Relaxed structures: BaHSI

One point defect at a time was put into BaHSI: H vacancy; S vacancy; O interstitial. The perfect cell has 32 atoms. Its lattice was held, and the atoms relaxed.

BaHSI (P63mc), relaxed in HSE06:
{"group": "P6_3mc", "cell": {"a": 5.27, "c": 11.416}, "sites": [["Ba", "2b", "1/3", "2/3", 0.0023], ["H", "2a", 0, 0, 0.3203], ["I", "2b", "1/3", "2/3", 0.6822], ["S", "2a", 0, 0, 0.4378]]}

A neutral H vacancy in BaHSI (P63mc), 32-atom cell, spin-polarized, relaxed in HSE06:
{"group": "P3m1", "cell": {"a": 10.54, "c": 11.416}, "sites": [["Ba", "1a", 0, 0, 0.9972], ["Ba", "1c", "2/3", "1/3", 0.4953], ["Ba", "3d", 0.1671, 0.3341, 0.4972], ["Ba", "3d", 0.5001, 0.0002, 0.9991], ["H", "1b", "1/3", "2/3", 0.6806], ["H", "3d", 0.3312, 0.1656, 0.1802], ["H", "3d", 0.3365, 0.1683, 0.6788], ["I", "1a", 0, 0, 0.318], ["I", "1c", "2/3", "1/3", 0.8177], ["I", "3d", 0.0036, 0.5018, 0.3164], ["I", "3d", 0.168, 0.3359, 0.8187], ["S", "1b", "1/3", "2/3", 0.0597], ["S", "1b", "1/3", "2/3", 0.563], ["S", "3d", 0.3328, 0.1664, 0.0627], ["S", "3d", 0.3338, 0.1669, 0.5613]]}

A neutral H vacancy in BaHSI (P63mc), 32-atom cell, spin-polarized, relaxed in PBEsol:
{"group": "P3m1", "cell": {"a": 10.371, "c": 11.103}, "sites": [["Ba", "1b", "1/3", "2/3", 0.4922], ["Ba", "1c", "2/3", "1/3", 0.9953], ["Ba", "3d", 0.1655, 0.331, 0.9971], ["Ba", "3d", 0.3322, 0.1661, 0.4956], ["H", "1a", 0, 0, 0.6868], ["H", "3d", 0.0069, 0.5035, 0.6832], ["H", "3d", 0.502, 0.004, 0.1847], ["I", "1b", "1/3", "2/3", 0.8146], ["I", "1c", "2/3", "1/3", 0.3163], ["I", "3d", 0.1637, 0.3275, 0.3142], ["I", "3d", 0.3307, 0.1653, 0.8161], ["S", "1a", 0, 0, 0.0613], ["S", "1a", 0, 0, 0.5646], ["S", "3d", 0.0006, 0.5003, 0.5611], ["S", "3d", 0.5001, 0.0003, 0.0625]]}

A neutral H vacancy in BaHSI (P63mc), 32-atom cell, spin-polarized, relaxed in r2SCAN:
{"group": "P3m1", "cell": {"a": 10.525, "c": 11.389}, "sites": [["Ba", "1b", "1/3", "2/3", 0.4938], ["Ba", "1c", "2/3", "1/3", 0.9963], ["Ba", "3d", 0.1664, 0.3329, 0.9978], ["Ba", "3d", 0.3325, 0.1662, 0.4961], ["H", "1a", 0, 0, 0.6827], ["H", "3d", 0.0037, 0.5019, 0.6804], ["H", "3d", 0.5011, 0.0022, 0.1818], ["I", "1b", "1/3", "2/3", 0.8158], ["I", "1c", "2/3", "1/3", 0.3166], ["I", "3d", 0.1645, 0.3291, 0.3148], ["I", "3d", 0.3312, 0.1656, 0.8169], ["S", "1a", 0, 0, 0.0614], ["S", "1a", 0, 0, 0.5649], ["S", "3d", 0.0005, 0.5002, 0.5626], ["S", "3d", 0.5002, 0.0004, 0.0641]]}

A neutral S vacancy in BaHSI (P63mc), 32-atom cell, relaxed in HSE06:
{"group": "P3m1", "cell": {"a": 10.54, "c": 11.416}, "sites": [["Ba", "1b", "1/3", "2/3", 0.5027], ["Ba", "1c", "2/3", "1/3", 0.0057], ["Ba", "3d", 0.1559, 0.3118, 0.0059], ["Ba", "3d", 0.3319, 0.166, 0.5039], ["H", "1a", 0, 0, 0.0308], ["H", "1a", 0, 0, 0.69], ["H", "3d", 0.0008, 0.5004, 0.1817], ["H", "3d", 0.0084, 0.5042, 0.6829], ["I", "1b", "1/3", "2/3", 0.8233], ["I", "1c", "2/3", "1/3", 0.3239], ["I", "3d", 0.1619, 0.3238, 0.3207], ["I", "3d", 0.3348, 0.1674, 0.8247], ["S", "1a", 0, 0, 0.5725], ["S", "3d", 0.0005, 0.5002, 0.5655], ["S", "3d", 0.0044, 0.5022, 0.0641]]}

A neutral S vacancy in BaHSI (P63mc), 32-atom cell, relaxed in PBEsol:
{"group": "P3m1", "cell": {"a": 10.371, "c": 11.103}, "sites": [["Ba", "1a", 0, 0, 0.0042], ["Ba", "1c", "2/3", "1/3", 0.4998], ["Ba", "3d", 0.0214, 0.5107, 0.0034], ["Ba", "3d", 0.1674, 0.3348, 0.5026], ["H", "1b", "1/3", "2/3", 0.0259], ["H", "1b", "1/3", "2/3", 0.6961], ["H", "3d", 0.334, 0.167, 0.1857], ["H", "3d", 0.3442, 0.1721, 0.6881], ["I", "1a", 0, 0, 0.3225], ["I", "1c", "2/3", "1/3", 0.8229], ["I", "3d", 0.0089, 0.5044, 0.3191], ["I", "3d", 0.165, 0.3299, 0.822], ["S", "1b", "1/3", "2/3", 0.574], ["S", "3d", 0.334, 0.167, 0.5661], ["S", "3d", 0.3385, 0.1692, 0.0636]]}

A neutral S vacancy in BaHSI (P63mc), 32-atom cell, relaxed in r2SCAN:
{"group": "P3m1", "cell": {"a": 10.525, "c": 11.389}, "sites": [["Ba", "1b", "1/3", "2/3", 0.5009], ["Ba", "1c", "2/3", "1/3", 0.005], ["Ba", "3d", 0.156, 0.312, 0.0044], ["Ba", "3d", 0.3319, 0.166, 0.5029], ["H", "1a", 0, 0, 0.0298], ["H", "1a", 0, 0, 0.6923], ["H", "3d", 0.0011, 0.5006, 0.1834], ["H", "3d", 0.0085, 0.5043, 0.6846], ["I", "1b", "1/3", "2/3", 0.8227], ["I", "1c", "2/3", "1/3", 0.3225], ["I", "3d", 0.1618, 0.3237, 0.3193], ["I", "3d", 0.3365, 0.1682, 0.8226], ["S", "1a", 0, 0, 0.5745], ["S", "3d", 0.0006, 0.5003, 0.5669], ["S", "3d", 0.0048, 0.5024, 0.0656]]}

A neutral O interstitial in BaHSI (P63mc), 32-atom cell, relaxed in HSE06:
33
Lattice="10.5401 0 0 -5.2701 9.128 0 0 0 11.4158" pbc="T T T"
S -2.531 4.512 0.696
S 2.731 4.563 0.685
S -5.213 9.058 0.685
S 0.019 9.126 0.76
H -2.581 4.541 2.036
H 2.704 4.536 2.026
H -5.204 9.095 2.026
H 0.071 9.096 2.1
I 0.232 2.917 3.53
I 2.589 7.642 3.61
I 5.383 3.148 3.671
I -2.662 7.469 3.671
Ba 5.089 6.198 5.608
Ba 2.762 1.457 5.685
Ba 8.009 1.662 5.698
Ba -0.063 5.938 5.698
O -1.737 4.054 6.217
S 0.059 0.051 6.418
S 2.627 4.5 6.418
S 0.132 9.06 6.382
S 7.584 4.758 6.988
H 5.285 0 7.717
H 2.674 4.552 7.758
H -5.233 9.113 7.758
H 7.885 4.584 8.292
I 2.756 1.46 9.342
I 5.296 6.079 9.285
I 7.977 1.505 9.364
I 0.057 6.044 9.364
Ba 0.115 2.985 11.383
Ba 5.351 3.026 11.394
Ba -2.572 7.557 11.394
Ba 2.653 7.605 11.397

A neutral O interstitial in BaHSI (P63mc), 32-atom cell, relaxed in PBEsol:
33
Lattice="10.3707 0 0 -5.1853 8.9813 0 0 0 11.1033" pbc="T T T"
S 5.192 0.005 0.735
S -2.474 4.431 0.676
S 2.697 4.499 0.658
S -5.133 8.9 0.658
H 2.658 4.449 2.014
H -2.568 4.485 2.029
H -5.109 8.958 2.014
H 0.116 8.923 2.086
I 0.236 2.866 3.422
I 5.292 3.101 3.531
I -2.625 7.351 3.531
I 2.512 7.539 3.494
Ba 5.012 6.096 5.428
Ba 2.732 1.425 5.5
Ba 7.871 1.636 5.522
Ba -0.066 5.85 5.522
O -1.705 3.986 6.05
S 0.063 0.054 6.239
S 2.584 4.421 6.239
S 0.143 8.907 6.222
S 7.439 4.695 6.837
H 5.122 0.045 7.559
H 2.654 4.494 7.592
H -5.15 8.939 7.592
H 7.758 4.51 8.156
I 5.215 5.979 8.989
I 2.736 1.423 9.057
I 7.866 1.495 9.079
I 0.053 5.925 9.079
Ba 0.13 2.927 11.043
Ba 5.276 2.982 11.056
Ba -2.53 7.424 11.056
Ba 2.595 7.492 11.052

A neutral O interstitial in BaHSI (P63mc), 32-atom cell, relaxed in r2SCAN:
33
Lattice="10.5245 0 0 -5.2623 9.1145 0 0 0 11.3886" pbc="T T T"
S -2.523 4.503 0.702
S 2.727 4.561 0.701
S -5.211 9.042 0.701
S 5.27 0.004 0.775
H -2.575 4.533 2.043
H 2.699 4.527 2.042
H -5.195 9.084 2.042
H 0.069 9.083 2.114
I 0.221 2.919 3.512
I 5.375 3.141 3.637
I -2.657 7.459 3.637
I 2.578 7.635 3.591
Ba 5.091 6.184 5.587
Ba 2.76 1.453 5.652
Ba 7.992 1.653 5.671
Ba -0.059 5.937 5.671
O -1.712 4.035 6.212
S 0.062 0.049 6.417
S 2.627 4.492 6.417
S 0.134 9.045 6.387
S 7.583 4.745 6.975
H 5.26 0.01 7.72
H 2.674 4.544 7.757
H -5.222 9.097 7.757
H 7.875 4.577 8.285
I 5.276 6.077 9.25
I 2.754 1.456 9.297
I 7.968 1.503 9.318
I 0.059 6.033 9.318
Ba 0.119 2.978 11.338
Ba 5.343 3.026 11.351
Ba -2.573 7.544 11.351
Ba 2.64 7.599 11.358
